Relaxed structures: Mg2CuInSe4

In Mg2CuInSe4, one In atom in 6 was replaced by Zn, Sn or Hf. All runs used one cell of 48 atoms, in which the atoms and the lattice relaxed.

Mg2CuInSe4 (Cm), relaxed in PBEsol:
{"group": "Cm", "cell": {"a": 15.218, "b": 4.158, "c": 7.182, "beta": 117.94}, "sites": [["Cu", "2a", 0.002, 0, 0.0029], ["In", "2a", 0.0115, 0.5, 0.5403], ["Mg", "2a", 0.2539, 0.5, 0.0948], ["Mg", "2a", 0.2575, 0, 0.6154], ["Se", "2a", 0.0627, 0.5, 0.9377], ["Se", "2a", 0.0636, 0, 0.3859], ["Se", "2a", 0.3164, 0, 0.333], ["Se", "2a", 0.322, 0.5, 0.8359]]}

Zn substituting for In in Mg2CuInSe4 (Cm), 1 in 6, relaxed in r2SCAN:
48
Lattice="7.6749 -6.1857 -0.017 7.6749 6.1857 -0.017 0.8752 -6.1857 12.7482" pbc="T T T"
Cu 7.667 2.062 -0.004
Cu 7.645 -6.144 0.059
Cu 7.645 -2.103 0.059
Se 7.987 0 1.238
Se 7.987 4.124 1.238
Se 7.889 -4.124 1.347
Se 11.5 -2.073 1.883
Se 3.826 0.011 1.9
Se 11.591 2.062 1.924
Mg 10.107 -4.124 2.621
Mg 2.528 -2.102 2.623
Mg 10.203 0.04 2.606
Zn 6.132 -4.124 3.042
In 13.842 -2.005 3.07
In 6.167 -0.057 3.087
Se 6.167 -6.083 4.619
Se 6.167 -2.165 4.619
Se 6.18 2.062 4.68
Se 9.902 -4.124 5.132
Se 2.19 -2.045 5.121
Se 9.865 -0.017 5.104
Mg 8.537 -6.166 5.677
Mg 8.537 -2.082 5.677
Mg 8.592 2.062 5.708
Cu 4.342 -6.175 6.295
Cu 4.342 -2.072 6.295
Cu 12.005 -4.124 6.35
Se 12.292 -6.203 7.579
Se 4.601 -4.124 7.596
Se 12.292 -2.044 7.579
Se 8.137 -6.184 8.241
Se 8.137 -2.063 8.241
Se 8.133 2.062 8.252
Mg 6.789 -8.243 8.993
Mg 6.784 -4.124 8.98
Mg 6.789 -0.005 8.993
In 10.48 -6.19 9.42
In 2.802 -4.124 9.446
In 10.48 -2.058 9.42
Se 10.416 -8.249 11.077
Se 2.741 -6.184 11.094
Se 10.443 -4.124 11.067
Se 6.46 -8.247 11.485
Se 14.135 -6.186 11.468
Se 6.455 -4.124 11.476
Mg 12.838 -8.246 12.104
Mg 5.163 -6.187 12.121
Mg 12.855 -4.124 12.16

Zn substituting for In in Mg2CuInSe4 (Cm), 1 in 6, relaxed in PBEsol:
48
Lattice="7.6469 -6.1513 -0.0143 7.6469 6.1513 -0.0143 0.8763 -6.1513 12.6659" pbc="T T T"
Cu 7.641 -6.114 0.045
Cu 7.641 -2.087 0.045
Cu 7.65 2.05 -0.014
Se 7.955 0.001 1.208
Se 7.955 4.1 1.208
Se 7.85 -4.101 1.322
Se 11.457 -2.063 1.877
Se 3.81 0.013 1.892
Se 11.557 2.05 1.922
Mg 10.059 -4.101 2.61
Mg 2.511 -2.091 2.605
Mg 10.158 0.04 2.591
Zn 6.112 -4.101 3.022
In 13.795 -1.995 3.055
In 6.148 -0.055 3.069
Se 6.126 -6.038 4.601
Se 6.126 -2.164 4.601
Se 6.141 2.05 4.676
Se 9.894 -4.101 5.121
Se 2.209 -2.03 5.105
Se 9.856 -0.021 5.091
Mg 8.5 -6.129 5.634
Mg 8.5 -2.073 5.634
Mg 8.561 2.05 5.666
Cu 4.337 -6.142 6.253
Cu 11.978 -4.101 6.317
Cu 4.337 -2.06 6.253
Se 12.245 -6.173 7.513
Se 4.581 -4.101 7.52
Se 12.245 -2.028 7.513
Se 8.108 -6.15 8.188
Se 8.108 -2.052 8.188
Se 8.106 2.05 8.2
Mg 6.758 -8.197 8.939
Mg 6.751 -4.101 8.922
Mg 6.758 -0.004 8.939
In 10.444 -6.155 9.365
In 2.798 -4.101 9.388
In 10.444 -2.047 9.365
Se 10.36 -8.202 11.032
Se 2.713 -6.151 11.046
Se 10.388 -4.101 11.022
Se 6.468 -8.202 11.431
Se 14.115 -6.151 11.417
Se 6.458 -4.101 11.418
Mg 12.789 -8.198 12.023
Mg 5.142 -6.155 12.038
Mg 12.806 -4.101 12.08

Sn substituting for In in Mg2CuInSe4 (Cm), 1 in 6, spin-polarized, relaxed in r2SCAN:
48
Lattice="7.6513 -6.2961 -0.0387 7.6513 6.2961 -0.0387 0.8366 -6.2961 12.7448" pbc="T T T"
Cu 7.675 2.099 -0.018
Se 8.052 -4.197 1.036
Se 7.975 -0.001 1.195
Se 7.975 4.198 1.195
Se 11.48 -2.088 1.849
Se 3.828 -0.011 1.887
Se 11.516 2.099 1.867
Mg 10.157 -4.197 2.535
Mg 2.502 -2.107 2.624
Mg 10.153 0.008 2.585
In 13.836 -2.119 3.016
Sn 6.307 -4.197 3.09
In 6.185 0.02 3.055
Se 6.099 2.099 4.679
Se 6.091 -6.398 4.751
Se 6.091 -1.996 4.751
Se 9.735 -4.197 5.033
Se 2.143 -2.109 5.122
Se 9.794 0.01 5.083
Mg 8.53 -6.319 5.718
Mg 8.53 -2.076 5.718
Mg 8.521 2.099 5.704
Cu 11.858 -4.197 6.281
Cu 11.901 -0.021 6.343
Cu 4.249 -2.077 6.382
Se 12.184 -6.269 7.535
Se 12.184 -2.126 7.535
Se 4.549 -4.197 7.577
Se 15.702 -4.197 8.208
Se 8.053 -6.292 8.256
Se 8.053 -2.103 8.256
Mg 6.714 -8.394 8.96
Mg 6.716 -4.197 8.978
Mg 6.714 -0.001 8.96
In 10.417 -6.279 9.412
In 2.763 -4.197 9.438
In 10.417 -2.116 9.412
Se 10.374 -8.387 11.01
Se 2.723 -6.304 11.049
Se 10.367 -4.197 11.052
Se 14.042 -6.3 11.425
Se 6.39 -8.391 11.463
Se 6.396 -4.197 11.481
Mg 12.787 -8.396 12.053
Mg 5.136 -6.295 12.092
Mg 12.797 -4.197 12.06
Cu 8.521 -8.378 12.683
Cu 0.869 -6.313 12.722

Sn substituting for In in Mg2CuInSe4 (Cm), 1 in 6, spin-polarized, relaxed in PBEsol:
48
Lattice="7.6121 -6.271 -0.0402 7.6121 6.271 -0.0402 0.8294 -6.271 12.6592" pbc="T T T"
Cu 7.644 2.09 -0.027
Se 8.001 -4.181 1.005
Se 7.942 0.004 1.153
Se 7.942 4.176 1.153
Se 11.422 -2.077 1.833
Se 3.81 -0.013 1.873
Se 11.487 2.09 1.872
Mg 10.105 -4.181 2.51
Mg 2.495 -2.104 2.607
Mg 10.107 0.014 2.567
In 13.777 -2.114 2.989
In 6.165 0.024 3.029
Sn 6.308 -4.181 3.09
Se 6.036 -6.37 4.723
Se 6.036 -1.991 4.723
Se 6.035 2.09 4.664
Se 9.69 -4.181 5.005
Se 2.145 -2.104 5.101
Se 9.757 0.014 5.061
Mg 8.478 -6.297 5.675
Mg 8.478 -2.065 5.675
Mg 8.46 2.09 5.658
Cu 11.791 -4.181 6.231
Cu 4.228 -6.285 6.339
Cu 4.228 -2.076 6.339
Se 12.119 -6.245 7.441
Se 12.118 -2.117 7.441
Se 4.525 -4.181 7.496
Se 8.012 -6.266 8.204
Se 15.618 -4.181 8.151
Se 8.012 -2.095 8.204
Mg 6.672 -8.36 8.895
Mg 6.678 -4.181 8.918
Mg 6.672 -0.001 8.895
In 10.376 -6.255 9.35
In 2.753 -4.181 9.377
In 10.376 -2.106 9.35
Se 10.288 -8.356 10.955
Se 2.676 -6.276 10.995
Se 10.293 -4.181 10.994
Se 6.369 -8.356 11.399
Se 13.981 -6.276 11.359
Se 6.378 -4.181 11.419
Mg 12.706 -8.364 11.959
Mg 5.094 -6.268 11.999
Mg 12.725 -4.181 11.979
Cu 8.47 -8.339 12.606
Cu 8.47 -0.022 12.606

Hf substituting for In in Mg2CuInSe4 (Cm), 1 in 6, relaxed in r2SCAN:
48
Lattice="7.6379 -6.3176 -0.0166 7.6379 6.3176 -0.0166 0.8715 -6.3176 12.7035" pbc="T T T"
Cu 7.642 -2.088 -0.013
Cu 7.639 2.106 -0.01
Cu 7.642 6.299 -0.013
Se 7.981 0.008 1.164
Se 7.981 4.204 1.164
Se 7.908 -4.212 1.254
Se 11.463 -2.105 1.874
Se 3.825 -0.001 1.891
Se 11.518 2.106 1.921
Mg 10.161 -4.212 2.579
Mg 2.477 -2.071 2.6
Mg 10.115 -0.035 2.583
Hf 6.17 -4.212 3.098
In 13.85 -2.1 3.063
In 6.212 -0.006 3.079
Se 6.135 -6.203 4.67
Se 6.135 -2.22 4.67
Se 6.121 2.106 4.67
Se 9.818 -4.212 5.078
Se 2.145 -2.105 5.099
Se 9.782 -0.001 5.083
Mg 8.568 -6.3 5.718
Mg 8.568 -2.124 5.718
Mg 8.522 2.106 5.703
Cu 11.942 -4.212 6.333
Cu 4.23 -6.308 6.376
Cu 4.23 -2.116 6.376
Se 12.212 -6.326 7.53
Se 12.212 -2.098 7.53
Se 4.566 -4.212 7.563
Se 8.068 -6.318 8.244
Se 15.703 -4.212 8.228
Se 8.068 -2.106 8.244
Mg 6.74 -8.425 8.947
Mg 6.739 -4.212 8.949
Mg 6.74 0.001 8.947
In 10.436 -6.324 9.409
In 2.789 -4.212 9.432
In 10.436 -2.1 9.409
Se 10.37 -8.429 11.026
Se 2.732 -6.312 11.042
Se 10.371 -4.212 11.015
Se 14.042 -6.315 11.438
Se 6.405 -4.212 11.449
Se 6.404 -8.426 11.454
Mg 12.789 -8.427 12.046
Mg 12.787 -4.212 12.02
Mg 5.151 -6.314 12.063

Hf substituting for In in Mg2CuInSe4 (Cm), 1 in 6, relaxed in PBEsol:
48
Lattice="7.5918 -6.288 -0.0283 7.5918 6.288 -0.0283 0.8467 -6.288 12.6313" pbc="T T T"
Cu 7.605 -2.08 -0.019
Cu 0.013 -0.016 0.009
Cu 7.601 2.096 -0.021
Se 7.942 0.009 1.116
Se 7.942 4.183 1.116
Se 7.856 -4.192 1.194
Se 11.406 -2.093 1.849
Se 3.814 -0.003 1.877
Se 11.485 2.096 1.909
Mg 10.096 -4.192 2.533
Mg 2.474 -2.066 2.584
Mg 10.066 -0.03 2.556
In 13.789 -2.091 3.025
Hf 6.172 -4.192 3.088
In 6.197 -0.005 3.053
Se 6.048 -6.179 4.654
Se 6.048 -2.205 4.654
Se 6.042 2.096 4.65
Se 9.744 -4.192 5.027
Se 9.728 0.002 5.05
Se 2.136 -2.098 5.078
Mg 8.49 -6.275 5.665
Mg 8.49 -2.109 5.665
Mg 8.447 2.096 5.654
Cu 4.199 -6.281 6.334
Cu 11.841 -4.192 6.276
Cu 4.199 -2.103 6.334
Se 12.113 -6.291 7.44
Se 12.113 -2.093 7.44
Se 4.52 -4.192 7.484
Se 8 -6.29 8.184
Se 15.594 -4.192 8.158
Se 8 -2.094 8.184
Mg 6.676 -8.388 8.886
Mg 6.677 -4.192 8.889
Mg 6.676 0.004 8.886
In 10.363 -6.294 9.347
In 10.363 -2.09 9.347
In 2.768 -4.192 9.381
Se 10.265 -8.388 10.967
Se 2.674 -6.284 10.995
Se 10.268 -4.192 10.96
Se 6.368 -8.386 11.393
Se 13.96 -6.286 11.365
Se 6.365 -4.192 11.388
Mg 12.69 -4.192 11.935
Mg 12.687 -8.386 11.952
Mg 5.096 -6.286 11.981
